Relaxed structures from a DFT study of Si on In's site next to a vacancy of Ga in InGaAs2 (P-4m2)

They can include metastable forms and reference structures, such as a clean host or a free molecule. Learned potentials proposed many of the starting structures, and made any amorphous part.

A periodic cell (As128Ga63In63Si, charge -2), relaxed in HSEsol:
255
Lattice="-16.4762 0 11.735 16.4762 0 11.735 0 16.4762 -11.735" pbc="T T T"
As 0.13 14.649 -10.19
As 2.059 16.233 -7.649
As -2.03 16.464 -7.444
In 0.138 12.351 -5.965
In 0.013 8.253 -5.867
In -4.056 12.387 -5.921
In -8.239 16.474 -5.859
In 8.206 16.472 -5.886
As -0.001 6.185 -4.286
As -4.102 10.324 -4.315
As 0.001 10.325 -4.308
As 4.114 10.327 -4.314
As -8.25 14.418 -4.275
As -4.11 14.418 -4.297
As 0.013 14.418 -4.348
As 4.112 14.417 -4.348
As 8.239 14.417 -4.292
Ga -6.16 10.31 -2.951
Ga -2.044 10.308 -2.952
Ga 2.06 10.298 -2.956
Ga 6.161 10.302 -2.951
Ga -2.021 14.42 -2.975
Ga 2.062 14.418 -2.987
Ga 6.147 14.416 -2.975
Ga -2.061 6.192 -2.938
Ga 2.06 6.179 -2.929
Ga -10.307 14.414 -2.9
Ga -6.171 14.417 -2.942
Ga 10.293 14.416 -2.935
As -2.06 8.248 -1.584
As 2.06 8.241 -1.582
As -6.173 12.359 -1.584
As -2.052 12.366 -1.595
As 2.06 12.362 -1.6
As 6.173 12.363 -1.595
As -2.06 16.47 -1.591
As 2.063 16.471 -1.598
As 6.187 16.47 -1.594
As -10.379 16.467 -1.541
In -4.129 4.123 0.003
In -0.005 4.057 -0.005
In 4.122 4.089 0.025
In -8.24 8.248 0.003
In -4.119 8.242 0
In 0.001 8.209 -0.002
In 4.119 8.233 0.001
In 8.237 8.237 0.001
In 0.008 12.347 -0.015
In -8.237 12.365 -0.002
In -4.107 12.362 -0.01
In 4.112 12.357 -0.015
In 8.226 12.359 -0.008
In 12.359 12.361 -0.002
Si 16.418 16.423 0.021
In -8.276 16.461 0
In -4.124 16.473 -0.011
In 4.12 16.474 -0.016
In 8.248 16.474 -0.008
In 12.383 16.468 0.024
In -12.323 12.473 0.113
In -12.389 16.333 0.154
As 0.007 1.886 1.45
As 4.114 2.037 1.589
As -4.135 2.063 1.58
As 0 6.133 1.572
As -8.248 6.179 1.586
As -4.122 6.182 1.584
As 4.119 6.174 1.581
As 8.24 6.176 1.585
As -12.37 10.313 1.593
As -8.237 10.304 1.587
As -4.115 10.304 1.58
As 0.002 10.284 1.575
As 4.117 10.301 1.578
As 8.231 10.303 1.583
As 12.363 10.304 1.584
As -8.221 14.413 1.589
As -4.106 14.417 1.579
As 0.006 14.412 1.571
As 4.114 14.416 1.575
As 8.222 14.418 1.581
As 12.336 14.412 1.585
As -12.552 14.387 1.813
Ga -10.359 14.408 2.84
Ga 14.481 14.486 2.807
Ga -2.05 1.987 2.889
Ga -6.186 6.18 2.937
Ga -2.055 6.16 2.933
Ga 2.058 6.159 2.938
Ga 6.176 6.172 2.941
Ga 10.303 6.175 2.94
Ga -10.315 10.318 2.938
Ga -6.177 10.31 2.938
Ga -2.056 10.293 2.934
Ga 2.06 10.295 2.937
Ga 6.17 10.306 2.944
Ga 10.3 10.306 2.929
Ga 14.447 10.346 2.923
Ga -6.168 14.417 2.93
Ga -2.048 14.415 2.93
Ga 2.058 14.412 2.933
Ga 6.165 14.417 2.94
Ga 10.282 14.418 2.932
Ga 2.075 1.909 2.997
Ga -10.311 6.176 2.951
Ga -14.403 10.378 3.039
As -14.416 12.561 4.077
As -2.03 4.075 4.244
As 2.034 4.077 4.238
As 14.481 12.426 4.234
As -6.183 4.117 4.292
As 6.171 4.11 4.287
As -10.302 8.241 4.289
As -6.18 8.242 4.289
As -2.054 8.229 4.286
As 2.057 8.231 4.284
As 6.175 8.24 4.291
As 10.3 8.242 4.285
As -10.312 12.373 4.283
As -6.169 12.366 4.305
As -2.055 12.357 4.293
As 2.062 12.357 4.296
As 6.164 12.367 4.311
As 10.304 12.361 4.292
As -10.319 16.45 4.282
As -6.178 16.473 4.297
As 2.059 16.469 4.294
As 6.166 16.474 4.304
In 0.139 0.013 5.778
In 3.996 0.007 5.768
In -4.093 4.098 5.84
In 4.088 4.09 5.846
In -12.478 12.358 5.76
In -4.094 -0.001 5.851
In -12.378 4.093 5.906
In -8.244 4.111 5.879
In 0.011 4.099 5.864
In 8.229 4.114 5.867
In 12.367 4.11 5.882
In -12.367 8.246 5.871
In -8.247 8.24 5.868
In -4.117 8.238 5.867
In 0.004 8.24 5.876
In 4.114 8.241 5.875
In 8.24 8.242 5.868
In 12.371 8.252 5.856
In -8.265 12.359 5.852
In -4.108 12.374 5.89
In 0.002 12.352 5.88
In 4.103 12.379 5.91
In 8.244 12.362 5.874
In -0.001 16.471 5.878
In 4.108 16.467 5.895
As 0.001 2.035 7.433
As 4.116 2.032 7.427
As -4.118 2.055 7.444
As 8.241 2.051 7.446
As -4.108 6.165 7.433
As 0.001 6.17 7.442
As 4.109 6.163 7.432
As 8.235 6.178 7.445
As 12.356 6.188 7.442
As -8.241 10.301 7.446
As -12.403 2.03 7.507
As 12.378 2.046 7.476
As -8.257 2.053 7.464
As -12.356 6.177 7.453
As -8.238 6.178 7.451
As -4.116 10.298 7.453
As 0.009 10.297 7.464
As 4.116 10.299 7.462
As 8.24 10.299 7.451
As -4.09 14.438 7.489
As 0.003 14.416 7.465
As 4.077 14.438 7.513
Ga -10.319 2.038 8.832
Ga -6.18 2.055 8.8
Ga -2.048 2.055 8.791
Ga 2.061 2.062 8.785
Ga 6.166 2.055 8.786
Ga 10.296 2.061 8.802
Ga 14.445 2.071 8.832
Ga -10.299 6.172 8.81
Ga -6.171 6.171 8.795
Ga -2.054 6.181 8.802
Ga 2.059 6.185 8.806
Ga 6.168 6.178 8.796
Ga 10.295 6.187 8.799
Ga -6.186 10.295 8.799
Ga -2.057 10.3 8.811
Ga 2.065 10.319 8.84
Ga 6.181 10.305 8.816
Ga -14.47 2.031 8.884
Ga -2.022 14.406 8.855
Ga 2.008 14.406 8.898
As 6.173 4.115 10.149
As 10.299 8.248 10.149
As -6.199 -0.001 10.156
As 10.331 0.002 10.157
As -14.414 4.124 10.17
As -10.302 4.114 10.165
As -6.178 4.116 10.157
As -2.057 4.117 10.152
As 2.059 4.12 10.153
As 10.291 4.125 10.154
As 14.409 4.137 10.159
As -10.299 8.242 10.152
As -6.174 8.233 10.154
As -2.05 8.239 10.162
As 2.063 8.241 10.166
As 6.173 8.234 10.156
As -2.036 12.345 10.182
As -6.181 12.355 10.154
As 2.084 12.352 10.225
As 6.162 12.351 10.176
As 1.903 16.466 10.345
In 0.006 0.001 11.72
In -8.238 4.109 11.743
In -4.114 4.12 11.736
In 0.002 4.14 11.737
In 4.116 4.122 11.736
In 8.227 4.122 11.736
In -4.114 8.245 11.739
In 0.008 8.308 11.759
In 4.121 8.266 11.758
In 0.009 12.51 11.8
As -8.241 2.05 13.32
As -4.116 2.055 13.314
As 0.001 2.063 13.308
As 4.115 2.053 13.312
As 8.226 2.057 13.316
As -4.115 6.18 13.319
As 0.004 6.207 13.312
As 4.118 6.178 13.316
As 0.032 10.375 13.324
Ga -10.309 2.03 14.68
Ga -6.179 2.05 14.668
Ga -2.055 2.061 14.667
Ga 2.056 2.051 14.67
Ga 6.166 2.055 14.678
Ga 10.283 2.056 14.673
Ga -2.05 6.198 14.673
Ga 2.061 6.178 14.678
As -2.056 0 16.025
As 10.295 -0.001 16.029
As -6.174 4.11 16.032
As -2.057 4.124 16.023
As 2.06 4.107 16.026
As 6.161 4.107 16.044
As 2.061 8.231 16.016
As -2.047 8.266 16.012
In -4.118 -0.001 17.608
In 0.002 4.124 17.607
As 0.001 2.059 19.191
As -1.932 0.021 21.996
